Relaxed point defects in SiC (P3m1)

Each is one defect in a periodic cell, named by the atoms that it adds and removes. Nearby atoms may have rearranged, and its site needn't be the most stable one. Unless it was free, the lattice is the bulk crystal's, which may come from another functional.

Ni in place of one Si atom (C90NiSi89, charge +2), relaxed in r2SCAN:
180
Lattice="9.2341 0 0 4.6171 7.997 0 0 0 25.182" pbc="T T T"
Si 0.001 0 0.003
Si 3.08 0 0.003
Si 6.158 0 0
Si 1.54 2.667 0.003
Si 4.619 2.667 0.003
Si 7.696 2.667 0.003
Si 3.079 5.332 0.001
Si 6.158 5.331 0.002
Si 9.236 5.332 0.001
C 0.003 0.002 1.885
C 3.081 0.002 1.884
C 6.159 0.003 1.882
C 1.542 2.668 1.884
C 4.62 2.668 1.883
C 7.698 2.668 1.883
C 3.082 5.333 1.882
C 6.159 5.333 1.884
C 9.236 5.333 1.882
Si 3.083 1.781 2.517
Si 6.16 1.781 2.517
Si 9.238 1.781 2.517
Si 4.622 4.446 2.517
Si 7.699 4.446 2.516
Si 10.778 4.446 2.516
Si 6.161 7.111 2.517
Si 9.239 7.112 2.516
Si 12.317 7.112 2.516
C 3.083 1.782 4.409
C 6.162 1.782 4.408
C 9.24 1.782 4.409
C 4.622 4.447 4.408
C 7.7 4.447 4.409
C 10.779 4.448 4.408
C 6.162 7.113 4.409
C 9.24 7.113 4.408
C 12.318 7.113 4.408
Si 0.003 0.002 5.029
Si 3.081 0.003 5.029
Si 6.16 0.003 5.029
Si 1.542 2.668 5.029
Si 4.62 2.668 5.029
Si 7.698 2.668 5.029
Si 3.081 5.334 5.029
Si 6.159 5.334 5.029
Si 9.238 5.334 5.029
C 0 0.001 6.919
C 3.079 0.001 6.919
C 6.156 0.001 6.919
C 1.54 2.667 6.919
C 4.618 2.667 6.918
C 7.695 2.667 6.919
C 3.079 5.332 6.919
C 6.157 5.332 6.919
C 9.235 5.332 6.919
Si 1.537 0.887 7.54
Si 4.616 0.888 7.541
Si 7.693 0.887 7.541
Si 3.077 3.553 7.541
Si 6.154 3.553 7.542
Si 9.232 3.553 7.541
Si 4.615 6.218 7.541
Si 7.694 6.219 7.541
Si 10.772 6.219 7.541
C 1.534 0.885 9.441
C 4.612 0.886 9.443
C 7.689 0.885 9.443
C 3.074 3.55 9.443
C 6.151 3.551 9.441
C 9.229 3.55 9.443
C 4.612 6.215 9.443
C 7.69 6.216 9.443
C 10.768 6.216 9.444
Si 4.616 2.665 10.053
Si 7.692 2.665 10.053
Si 10.771 2.664 10.051
Si 6.154 5.328 10.053
Si 9.232 5.33 10.052
Si 12.309 5.329 10.053
Si 7.693 7.996 10.051
Si 10.77 7.995 10.053
Si 13.848 7.995 10.051
C 4.616 2.665 11.951
C 7.692 2.665 11.951
C 10.771 2.663 11.951
C 6.154 5.328 11.951
C 9.231 5.329 11.956
C 12.309 5.328 11.959
C 7.692 7.996 11.951
C 10.77 7.996 11.959
C 13.849 7.995 11.951
Si 3.082 1.78 12.562
Si 6.156 1.781 12.571
Si 9.231 1.78 12.561
Si 4.62 4.442 12.571
Si 7.694 4.442 12.571
Si 10.771 4.44 12.566
Si 6.156 7.105 12.561
Si 9.23 7.109 12.566
Si 12.313 7.109 12.565
C 3.087 1.783 14.471
C 6.16 1.782 14.478
C 9.233 1.783 14.47
C 4.622 4.445 14.477
C 7.698 4.446 14.477
C 10.776 4.448 14.487
C 6.159 7.107 14.47
C 9.238 7.109 14.486
C 12.313 7.11 14.482
Si 0.012 0.008 15.059
Si 3.064 0.012 15.064
Si 6.156 0.009 15.09
Si 1.542 2.648 15.065
Si 4.623 2.669 15.092
Si 7.693 2.67 15.092
Si 3.086 5.327 15.092
Si 6.158 5.328 15.093
Si 9.229 5.328 15.1
C 4.626 2.672 16.989
C 7.694 2.672 16.989
C 10.774 2.699 16.978
C 6.16 5.329 16.989
C 9.237 5.333 16.99
C 12.305 5.333 16.986
C 7.725 7.981 16.979
C 10.772 7.988 16.986
C 13.818 7.978 16.973
Ni 1.53 0.881 17.626
Si 3.111 3.543 17.648
Si 6.159 3.556 17.627
Si 9.211 3.555 17.639
Si 4.638 6.187 17.649
Si 7.686 6.197 17.639
Si 10.767 6.214 17.634
Si 4.626 0.925 17.651
Si 7.679 0.926 17.651
C 1.54 0.887 19.547
C 4.621 0.886 19.518
C 7.689 0.886 19.517
C 3.079 3.556 19.517
C 6.156 3.553 19.51
C 9.233 3.557 19.512
C 4.613 6.214 19.516
C 7.699 6.214 19.512
C 10.773 6.218 19.51
Si 3.101 1.788 20.15
Si 9.205 1.792 20.146
Si 6.156 7.071 20.145
Si 6.153 1.78 20.163
Si 4.619 4.436 20.162
Si 7.689 4.437 20.159
Si 10.77 4.444 20.156
Si 9.235 7.102 20.156
Si 12.306 7.102 20.155
C 3.069 1.77 22.041
C 6.151 1.772 22.041
C 9.234 1.77 22.039
C 4.612 4.437 22.041
C 7.689 4.436 22.038
C 10.768 4.438 22.037
C 6.152 7.108 22.039
C 9.23 7.102 22.037
C 12.306 7.102 22.036
Si 1.537 0.886 22.677
Si 4.619 0.881 22.673
Si 7.689 0.881 22.671
Si 3.073 3.557 22.673
Si 6.154 3.551 22.678
Si 9.233 3.557 22.673
Si 4.609 6.215 22.671
Si 7.699 6.214 22.672
Si 10.771 6.217 22.673
C 7.697 0.888 24.55
C 4.618 6.22 24.55
C 1.538 0.887 24.554
C 4.614 0.888 24.551
C 3.077 3.551 24.551
C 6.155 3.553 24.553
C 9.233 3.551 24.55
C 7.692 6.219 24.55
C 10.772 6.218 24.55

Ni in place of one Si atom (C90NiSi89, charge -4, atomic moments summing to 1.3 μB), loosely relaxed in r2SCAN:
180
Lattice="9.2341 0 0 4.6171 7.997 0 0 0 25.182" pbc="T T T"
Si 1.536 2.652 0.033
Si 7.705 2.655 0.033
Si 6.151 5.314 0.004
Si 9.235 5.31 0.007
Si 4.623 7.99 0.033
Si 7.688 7.989 0.007
Si 10.782 7.989 0.003
C 1.614 2.706 1.839
C 7.62 2.723 1.842
C 4.632 7.883 1.843
C 4.621 2.656 1.883
C 3.076 5.327 1.883
C 6.167 5.329 1.889
C 9.237 5.328 1.888
C 7.7 7.99 1.889
C 10.782 7.994 1.887
Si 3.056 1.789 2.494
Si 6.189 1.798 2.496
Ni 9.231 1.764 2.507
Si 4.626 4.444 2.493
Si 7.697 4.405 2.491
Si 10.777 4.408 2.493
Si 6.128 7.117 2.492
Si 9.243 7.107 2.501
Si 12.352 7.115 2.496
C 3.081 1.781 4.408
C 6.165 1.784 4.41
C 4.625 4.447 4.408
C 7.7 4.445 4.409
C 10.779 4.444 4.409
C 6.161 7.111 4.409
C 9.241 7.113 4.411
C 12.323 7.111 4.411
C 9.239 1.779 4.547
Si 3.071 0.004 5.01
Si 6.167 0.005 5.009
Si 9.24 0.031 5.018
Si 4.619 2.664 5.009
Si 7.727 2.654 5.017
Si 10.747 2.651 5.018
Si 6.165 5.336 5.014
Si 9.235 5.323 5.01
Si 12.312 5.333 5.01
C 3.079 0.003 6.923
C 6.157 0.003 6.922
C 1.552 2.676 6.945
C 4.617 2.67 6.923
C 7.682 2.677 6.945
C 3.08 5.333 6.924
C 6.154 5.332 6.926
C 9.235 5.334 6.923
C 4.618 7.983 6.947
Si 1.532 0.891 7.542
Si 4.615 0.891 7.54
Si 7.697 0.891 7.542
Si 3.078 3.556 7.55
Si 9.231 3.551 7.541
Si 7.691 6.22 7.539
Si 10.772 6.22 7.54
Si 6.153 3.555 7.55
Si 4.615 6.218 7.551
C 4.613 0.889 9.449
C 7.689 6.218 9.449
C 10.77 6.219 9.449
C 1.534 0.887 9.454
C 7.689 0.887 9.453
C 3.077 3.555 9.458
C 6.147 3.555 9.458
C 9.229 3.554 9.453
C 4.611 6.214 9.459
Si 3.076 0.003 10.067
Si 6.155 0.003 10.068
Si 9.231 0.001 10.068
Si 4.615 2.67 10.073
Si 7.691 2.669 10.068
Si 10.772 2.669 10.069
Si 6.151 5.333 10.072
Si 9.233 5.334 10.067
Si 12.311 5.334 10.074
C 3.077 0.011 11.96
C 6.155 0.011 11.961
C 9.234 0.012 11.962
C 4.616 2.676 11.965
C 7.694 2.678 11.961
C 10.773 2.677 11.962
C 6.156 5.344 11.964
C 9.233 5.343 11.96
C 12.311 5.343 11.965
Si 3.08 1.793 12.598
Si 6.158 1.793 12.597
Si 9.236 1.794 12.597
Si 4.619 4.459 12.598
Si 7.697 4.46 12.599
Si 10.774 4.459 12.598
Si 6.158 7.125 12.599
Si 9.236 7.124 12.597
Si 12.314 7.125 12.597
C 3.081 1.809 14.486
C 6.161 1.809 14.486
C 9.238 1.81 14.486
C 4.621 4.475 14.487
C 7.7 4.475 14.487
C 10.776 4.475 14.486
C 6.161 7.142 14.487
C 9.238 7.141 14.486
C 12.316 7.141 14.486
Si 3.08 0.026 15.125
Si 6.158 0.026 15.124
Si 9.236 0.027 15.123
Si 4.619 2.692 15.123
Si 7.697 2.692 15.123
Si 10.775 2.692 15.124
Si 6.158 5.358 15.124
Si 9.236 5.358 15.125
Si 12.314 5.358 15.123
C 3.078 0.013 17.001
C 6.156 0.012 17
C 9.234 0.014 16.999
C 4.617 2.678 16.999
C 7.696 2.677 16.999
C 10.772 2.678 17
C 6.156 5.344 17
C 9.234 5.344 17.001
C 12.312 5.344 16.999
Si 1.537 0.895 17.632
Si 4.615 0.895 17.631
Si 7.693 0.895 17.631
Si 3.075 3.56 17.628
Si 6.155 3.56 17.628
Si 9.232 3.56 17.631
Si 4.615 6.228 17.628
Si 7.693 6.227 17.631
Si 10.771 6.226 17.631
C 1.536 0.881 19.512
C 4.615 0.88 19.512
C 7.694 0.882 19.511
C 3.074 3.546 19.507
C 6.156 3.546 19.506
C 9.232 3.546 19.512
C 4.615 6.214 19.507
C 7.694 6.213 19.511
C 10.771 6.212 19.512
Si 3.075 1.765 20.143
Si 6.152 1.765 20.143
Si 9.23 1.764 20.147
Si 4.614 4.431 20.132
Si 7.691 4.43 20.143
Si 10.769 4.431 20.143
Si 6.152 7.095 20.143
Si 9.23 7.096 20.146
Si 12.308 7.097 20.143
C 3.072 1.752 22.031
C 6.15 1.752 22.031
C 9.229 1.754 22.037
C 4.611 4.419 22.007
C 7.689 4.419 22.03
C 10.766 4.419 22.031
C 6.15 7.085 22.031
C 9.227 7.083 22.037
C 12.305 7.085 22.031
Si 1.536 0.867 22.677
Si 4.615 0.87 22.671
Si 7.693 0.868 22.678
Si 3.082 3.537 22.661
Si 6.146 3.536 22.661
Si 9.23 3.535 22.676
Si 4.614 6.192 22.661
Si 7.689 6.197 22.672
Si 10.772 6.198 22.671
C 1.54 0.876 24.545
C 7.695 0.874 24.548
C 3.082 3.54 24.523
C 6.149 3.538 24.523
C 9.236 3.541 24.544
C 4.614 6.199 24.524
C 4.615 0.873 24.551
C 7.694 6.205 24.552
C 10.771 6.204 24.551
Si 4.618 2.663 25.177
Si 3.086 5.314 25.178

Ni in place of one Si atom (C90NiSi89, charge -3, atomic moments summing to 1.4 μB), relaxed in r2SCAN:
180
Lattice="9.2341 0 0 4.6171 7.997 0 0 0 25.182" pbc="T T T"
Si 3.071 0 0.001
Si 1.539 2.663 0.018
Si 7.696 2.663 0.018
Si 9.234 5.319 0.001
Si 4.617 7.995 0.022
Si 10.779 7.996 -0.001
C 1.614 2.71 1.832
C 7.625 2.714 1.833
C 4.623 7.913 1.841
C 3.078 0 1.885
C 6.159 0 1.883
C 4.621 2.663 1.878
C 3.079 5.334 1.879
C 6.161 5.334 1.881
C 9.236 5.33 1.884
Si 3.062 1.794 2.494
Si 6.184 1.795 2.493
Ni 9.24 1.786 2.542
Si 4.624 4.447 2.494
Si 7.693 4.415 2.489
Si 10.782 4.42 2.493
Si 6.13 7.119 2.492
Si 9.238 7.11 2.499
Si 12.344 7.122 2.494
C 3.08 1.782 4.406
C 6.165 1.782 4.406
C 4.623 4.446 4.405
C 7.7 4.442 4.405
C 10.778 4.443 4.406
C 6.158 7.113 4.408
C 9.238 7.111 4.406
C 12.32 7.113 4.407
C 9.241 1.778 4.568
Si 3.072 0.003 5.011
Si 6.164 0.004 5.01
Si 9.236 0.024 5.03
Si 4.62 2.663 5.01
Si 7.719 2.653 5.028
Si 10.756 2.654 5.029
Si 6.162 5.334 5.012
Si 9.235 5.324 5.01
Si 12.311 5.333 5.011
C 3.078 0.002 6.921
C 6.157 0.002 6.92
C 1.553 2.675 6.949
C 4.619 2.669 6.921
C 7.684 2.675 6.949
C 3.081 5.332 6.922
C 6.156 5.331 6.922
C 9.235 5.332 6.92
C 4.619 7.982 6.951
Si 1.535 0.888 7.547
Si 4.615 0.889 7.539
Si 7.696 0.888 7.547
Si 9.233 3.55 7.546
Si 7.693 6.218 7.539
Si 10.773 6.218 7.539
Si 3.08 3.555 7.55
Si 6.153 3.554 7.55
Si 4.616 6.216 7.551
C 4.614 0.887 9.448
C 7.692 6.217 9.448
C 10.771 6.217 9.448
C 1.537 0.886 9.456
C 7.691 0.886 9.456
C 3.079 3.554 9.458
C 6.149 3.554 9.457
C 9.231 3.553 9.456
C 4.614 6.212 9.458
Si 3.079 0.001 10.069
Si 6.155 0 10.069
Si 1.541 2.667 10.071
Si 4.617 2.667 10.073
Si 7.693 2.667 10.071
Si 3.079 5.332 10.073
Si 6.155 5.331 10.073
Si 9.234 5.333 10.069
Si 4.616 7.996 10.071
C 3.079 0.005 11.962
C 6.157 0.005 11.962
C 9.235 0.005 11.965
C 4.618 2.671 11.965
C 7.696 2.672 11.964
C 10.775 2.671 11.965
C 6.158 5.337 11.965
C 9.235 5.338 11.962
C 12.312 5.337 11.965
Si 3.082 1.786 12.599
Si 6.16 1.786 12.599
Si 9.238 1.787 12.599
Si 4.621 4.452 12.6
Si 7.699 4.453 12.599
Si 10.776 4.453 12.6
Si 6.16 7.118 12.599
Si 9.238 7.118 12.599
Si 12.315 7.118 12.599
C 3.082 1.797 14.49
C 6.162 1.797 14.49
C 9.239 1.798 14.489
C 4.622 4.463 14.49
C 7.701 4.463 14.49
C 10.778 4.463 14.49
C 6.161 7.13 14.49
C 9.239 7.129 14.489
C 12.317 7.129 14.49
Si 3.081 0.016 15.124
Si 6.158 0.016 15.124
Si 9.237 0.017 15.123
Si 4.619 2.682 15.123
Si 7.698 2.682 15.123
Si 10.776 2.682 15.124
Si 6.159 5.348 15.123
Si 9.237 5.348 15.124
Si 12.314 5.348 15.123
C 3.078 0.008 17.003
C 6.157 0.008 17.003
C 9.234 0.009 17.002
C 4.617 2.673 17.002
C 7.696 2.673 17.002
C 10.773 2.673 17.003
C 6.156 5.339 17.002
C 9.234 5.339 17.003
C 12.312 5.34 17.002
Si 1.537 0.892 17.632
Si 4.615 0.892 17.631
Si 7.693 0.892 17.632
Si 3.075 3.557 17.629
Si 6.155 3.557 17.629
Si 9.232 3.557 17.632
Si 4.615 6.225 17.629
Si 7.693 6.223 17.631
Si 10.771 6.224 17.631
C 1.536 0.883 19.513
C 4.614 0.882 19.511
C 7.693 0.883 19.513
C 3.074 3.548 19.508
C 6.155 3.548 19.507
C 9.232 3.548 19.513
C 4.615 6.216 19.508
C 7.693 6.214 19.511
C 10.77 6.214 19.511
Si 3.073 1.768 20.144
Si 6.151 1.768 20.143
Si 9.229 1.768 20.147
Si 4.612 4.434 20.133
Si 7.69 4.434 20.143
Si 10.768 4.434 20.143
Si 6.152 7.099 20.144
Si 9.229 7.099 20.145
Si 12.307 7.1 20.143
C 3.07 1.759 22.031
C 6.149 1.76 22.031
C 9.227 1.761 22.036
C 4.61 4.427 22.009
C 7.689 4.426 22.03
C 10.765 4.426 22.03
C 6.15 7.093 22.031
C 9.227 7.091 22.035
C 12.304 7.093 22.031
Si 1.535 0.876 22.675
Si 4.613 0.877 22.667
Si 7.691 0.875 22.674
Si 3.079 3.545 22.657
Si 6.146 3.544 22.657
Si 9.23 3.542 22.674
Si 4.613 6.201 22.659
Si 7.689 6.205 22.669
Si 10.77 6.206 22.668
C 1.536 0.883 24.546
C 4.614 0.88 24.547
C 7.692 0.882 24.545
C 6.146 3.549 24.52
C 9.232 3.548 24.544
C 3.083 3.551 24.52
C 4.613 6.207 24.522
C 7.693 6.213 24.549
C 10.77 6.213 24.548
Si 4.618 2.669 25.172
Si 3.085 5.324 25.174
Si 6.15 5.323 25.177

Ni in place of one Si atom (C90NiSi89, charge -1, atomic moments summing to 2.2 μB), relaxed in r2SCAN:
180
Lattice="9.2341 0 0 4.6171 7.997 0 0 0 25.182" pbc="T T T"
Si 3.075 0.003 0.005
Si 6.158 0.002 0.004
Si 1.543 2.668 0.007
Si 4.618 2.67 -0.001
Si 7.692 2.667 0.01
Si 3.082 5.331 -0.001
Si 6.153 5.331 0.002
Si 9.234 5.328 0.006
Si 4.616 7.995 0.01
C 3.079 0 1.889
C 6.154 -0.001 1.888
C 1.615 2.711 1.855
C 4.621 2.667 1.884
C 7.628 2.708 1.857
C 6.16 5.335 1.886
C 9.234 5.332 1.889
C 12.314 5.336 1.884
C 4.619 7.922 1.857
Si 3.076 1.782 2.515
Si 6.17 1.783 2.513
Ni 9.243 1.785 2.508
Si 4.623 4.449 2.509
Si 7.693 4.434 2.509
Si 10.777 4.44 2.514
Si 6.145 7.115 2.508
Si 9.236 7.11 2.513
Si 12.325 7.12 2.511
C 3.083 1.782 4.414
C 6.16 1.782 4.413
C 4.621 4.447 4.411
C 7.697 4.446 4.412
C 10.778 4.448 4.414
C 6.159 7.112 4.411
C 9.237 7.112 4.413
C 12.317 7.113 4.412
C 9.24 1.783 4.499
Si 3.075 0.002 5.026
Si 6.159 0.002 5.026
Si 9.235 0.014 5.026
Si 4.619 2.666 5.025
Si 7.706 2.662 5.027
Si 10.766 2.662 5.029
Si 6.159 5.334 5.025
Si 9.234 5.328 5.026
Si 12.313 5.335 5.025
C 3.078 0.001 6.924
C 6.157 0.001 6.924
C 1.547 2.671 6.937
C 4.618 2.668 6.924
C 7.689 2.67 6.935
C 3.08 5.332 6.924
C 6.156 5.332 6.924
C 9.234 5.332 6.924
C 4.618 7.991 6.934
Si 1.535 0.888 7.547
Si 4.615 0.887 7.545
Si 7.695 0.888 7.547
Si 6.154 3.554 7.55
Si 9.232 3.55 7.548
Si 4.615 6.218 7.55
Si 7.692 6.218 7.546
Si 10.771 6.218 7.546
Si 3.078 3.554 7.551
C 4.613 0.886 9.449
C 7.691 6.217 9.45
C 10.77 6.217 9.449
C 1.535 0.885 9.451
C 7.691 0.885 9.451
C 3.076 3.552 9.453
C 6.15 3.552 9.453
C 9.23 3.551 9.452
C 4.613 6.215 9.452
Si 3.077 0 10.066
Si 6.155 0 10.066
Si 1.539 2.665 10.066
Si 4.616 2.665 10.069
Si 7.694 2.665 10.066
Si 3.078 5.331 10.068
Si 6.154 5.331 10.068
Si 9.233 5.331 10.066
Si 4.616 7.996 10.066
C 0 0 11.96
C 3.078 0 11.96
C 6.156 0 11.96
C 1.539 2.666 11.961
C 4.617 2.666 11.962
C 7.695 2.666 11.96
C 3.078 5.332 11.962
C 6.157 5.332 11.961
C 9.234 5.332 11.96
Si 3.081 1.78 12.588
Si 6.159 1.78 12.588
Si 9.237 1.78 12.587
Si 4.62 4.446 12.588
Si 7.698 4.446 12.588
Si 10.776 4.446 12.588
Si 6.159 7.111 12.588
Si 9.237 7.111 12.588
Si 12.315 7.112 12.588
C 3.083 1.782 14.485
C 6.162 1.783 14.485
C 9.24 1.783 14.484
C 4.623 4.448 14.485
C 7.701 4.448 14.485
C 10.779 4.448 14.485
C 6.162 7.114 14.485
C 9.24 7.114 14.485
C 12.318 7.114 14.485
Si 0.003 0.004 15.109
Si 3.081 0.003 15.11
Si 6.159 0.003 15.11
Si 1.542 2.669 15.109
Si 4.62 2.669 15.109
Si 7.699 2.669 15.109
Si 3.081 5.334 15.109
Si 6.159 5.335 15.109
Si 9.237 5.334 15.11
C 0.002 0.003 16.996
C 3.08 0.003 16.997
C 6.159 0.003 16.997
C 1.541 2.668 16.997
C 4.619 2.668 16.997
C 7.698 2.668 16.996
C 3.08 5.334 16.997
C 6.159 5.334 16.997
C 9.236 5.334 16.998
Si 1.538 0.89 17.627
Si 4.617 0.889 17.627
Si 7.695 0.889 17.627
Si 3.077 3.554 17.626
Si 6.156 3.554 17.626
Si 9.234 3.554 17.627
Si 4.617 6.221 17.626
Si 7.695 6.22 17.627
Si 10.773 6.221 17.627
C 1.537 0.888 19.511
C 4.615 0.887 19.51
C 7.694 0.888 19.51
C 3.075 3.553 19.509
C 6.155 3.553 19.508
C 9.232 3.553 19.511
C 4.616 6.22 19.508
C 7.694 6.219 19.511
C 10.771 6.219 19.51
Si 3.074 1.774 20.147
Si 6.152 1.774 20.147
Si 9.23 1.775 20.15
Si 4.613 4.44 20.142
Si 7.691 4.441 20.148
Si 10.769 4.441 20.148
Si 6.153 7.106 20.148
Si 9.23 7.106 20.149
Si 12.308 7.106 20.147
C 3.072 1.772 22.035
C 6.15 1.772 22.034
C 9.228 1.773 22.038
C 4.61 4.438 22.024
C 7.69 4.438 22.035
C 10.766 4.438 22.035
C 6.151 7.104 22.035
C 9.228 7.104 22.038
C 12.305 7.104 22.035
Si 1.536 0.886 22.673
Si 4.614 0.887 22.67
Si 7.691 0.886 22.672
Si 3.077 3.554 22.663
Si 6.15 3.554 22.663
Si 9.231 3.552 22.674
Si 4.614 6.214 22.663
Si 7.691 6.217 22.671
Si 10.77 6.217 22.67
C 7.692 0.887 24.549
C 3.081 3.556 24.536
C 6.149 3.556 24.536
C 4.615 6.213 24.536
C 1.536 0.888 24.551
C 4.614 0.887 24.552
C 9.232 3.552 24.551
C 7.693 6.219 24.553
C 10.77 6.218 24.552

Ni in place of one Si atom (C90NiSi89, charge +1, atomic moments summing to 0.7 μB), relaxed in r2SCAN:
180
Lattice="9.2341 0 0 4.6171 7.997 0 0 0 25.182" pbc="T T T"
Si 0 0.001 -0.001
Si 3.078 0.001 -0.001
Si 4.617 2.667 0
Si 7.695 2.668 -0.001
Si 10.773 2.667 -0.001
Si 6.156 5.332 -0.001
Si 9.235 5.333 -0.002
C 0.001 0.002 1.882
C 3.079 0.002 1.883
C 6.157 0.002 1.881
C 1.541 2.667 1.882
C 4.618 2.668 1.883
C 7.696 2.667 1.882
C 3.08 5.333 1.88
C 6.157 5.333 1.882
C 9.235 5.334 1.881
Si 3.082 1.781 2.516
Si 6.16 1.781 2.516
Si 9.237 1.781 2.515
Si 4.621 4.447 2.516
Si 7.699 4.447 2.515
Si 10.777 4.447 2.514
Si 6.16 7.112 2.516
Si 9.238 7.113 2.515
Si 12.316 7.112 2.515
C 3.082 1.781 4.409
C 6.161 1.781 4.408
C 9.239 1.781 4.408
C 4.622 4.447 4.408
C 7.7 4.447 4.408
C 10.778 4.447 4.407
C 6.161 7.113 4.408
C 9.239 7.113 4.408
C 12.317 7.113 4.407
Si 0.002 0.002 5.031
Si 3.079 0.001 5.032
Si 6.158 0.002 5.031
Si 1.54 2.667 5.031
Si 4.618 2.667 5.032
Si 7.697 2.667 5.031
Si 3.079 5.332 5.031
Si 6.158 5.333 5.031
Si 9.236 5.333 5.031
C 0.001 0.001 6.921
C 3.079 0 6.921
C 6.157 0.001 6.921
C 1.54 2.666 6.92
C 4.618 2.666 6.921
C 7.696 2.666 6.92
C 3.079 5.332 6.92
C 6.157 5.331 6.921
C 9.235 5.332 6.92
Si 1.537 0.887 7.547
Si 4.616 0.887 7.548
Si 7.693 0.887 7.548
Si 3.076 3.552 7.547
Si 6.155 3.552 7.548
Si 9.232 3.552 7.547
Si 4.615 6.218 7.547
Si 7.694 6.218 7.548
Si 10.771 6.218 7.547
C 1.535 0.885 9.446
C 4.614 0.885 9.448
C 7.691 0.885 9.447
C 6.152 3.55 9.446
C 3.075 3.551 9.447
C 9.23 3.55 9.446
C 4.613 6.216 9.447
C 7.691 6.216 9.447
C 10.769 6.216 9.447
Si 1.538 2.665 10.061
Si 4.616 2.664 10.064
Si 7.694 2.665 10.062
Si 3.077 5.33 10.063
Si 6.155 5.329 10.062
Si 9.233 5.329 10.062
Si 4.616 7.996 10.061
Si 7.694 7.996 10.062
Si 10.773 7.996 10.063
C 1.539 2.665 11.958
C 4.615 2.664 11.96
C 7.693 2.665 11.958
C 3.078 5.33 11.962
C 6.155 5.328 11.957
C 9.233 5.329 11.958
C 4.618 7.996 11.958
C 7.696 7.995 11.958
C 10.773 7.996 11.962
Si 3.08 1.778 12.58
Si 6.157 1.78 12.582
Si 9.235 1.78 12.575
Si 4.62 4.442 12.582
Si 7.697 4.443 12.581
Si 10.774 4.442 12.579
Si 6.16 7.105 12.574
Si 9.236 7.108 12.578
Si 12.317 7.11 12.578
C 3.079 1.777 14.487
C 6.158 1.781 14.486
C 9.235 1.782 14.479
C 4.621 4.443 14.485
C 7.7 4.445 14.483
C 10.776 4.448 14.488
C 6.163 7.104 14.477
C 9.243 7.108 14.486
C 12.318 7.111 14.489
Si 0.018 0.006 15.075
Si 6.158 0.005 15.099
Si 1.537 2.655 15.094
Si 4.616 2.665 15.103
Si 7.693 2.668 15.102
Si 3.083 5.329 15.101
Si 6.159 5.325 15.101
Si 9.233 5.33 15.108
Si 7.688 7.996 15.087
C 4.614 2.665 16.999
C 7.692 2.674 16.996
C 10.747 2.727 17.002
C 6.161 5.321 16.995
C 9.238 5.332 16.996
C 12.31 5.335 16.994
C 7.728 7.937 16.989
C 10.775 7.992 16.993
C 13.821 7.971 16.983
Ni 1.555 0.897 17.603
Si 4.614 0.905 17.644
Si 7.692 0.921 17.645
Si 3.089 3.55 17.643
Si 6.151 3.55 17.628
Si 9.215 3.568 17.635
Si 4.639 6.195 17.64
Si 7.697 6.192 17.632
Si 10.768 6.215 17.63
C 1.534 0.895 19.541
C 4.617 0.886 19.516
C 7.69 0.89 19.516
C 3.077 3.561 19.517
C 6.151 3.552 19.513
C 9.228 3.564 19.514
C 4.615 6.217 19.513
C 7.698 6.213 19.511
C 10.773 6.221 19.51
Si 3.093 1.79 20.14
Si 9.212 1.795 20.138
Si 6.158 7.084 20.133
Si 9.231 7.102 20.15
Si 12.308 7.106 20.149
Si 6.15 1.778 20.156
Si 4.615 4.44 20.156
Si 7.687 4.439 20.155
Si 10.766 4.445 20.151
C 3.067 1.77 22.035
C 6.148 1.772 22.04
C 9.231 1.772 22.035
C 4.61 4.438 22.04
C 7.686 4.438 22.038
C 10.766 4.439 22.037
C 6.15 7.109 22.034
C 9.228 7.103 22.036
C 12.305 7.104 22.035
Si 1.534 0.887 22.669
Si 4.614 0.883 22.667
Si 7.689 0.885 22.667
Si 3.072 3.556 22.667
Si 6.152 3.552 22.673
Si 9.23 3.556 22.668
Si 4.61 6.218 22.666
Si 7.694 6.216 22.667
Si 10.769 6.218 22.667
C 4.613 0.888 24.549
C 7.694 0.888 24.548
C 3.076 3.551 24.548
C 9.232 3.552 24.549
C 4.616 6.22 24.548
C 7.691 6.22 24.549
C 10.771 6.219 24.548
C 1.536 0.887 24.55
C 6.153 3.553 24.551
Si 6.156 0.001 25.179
Si 3.078 5.332 25.179
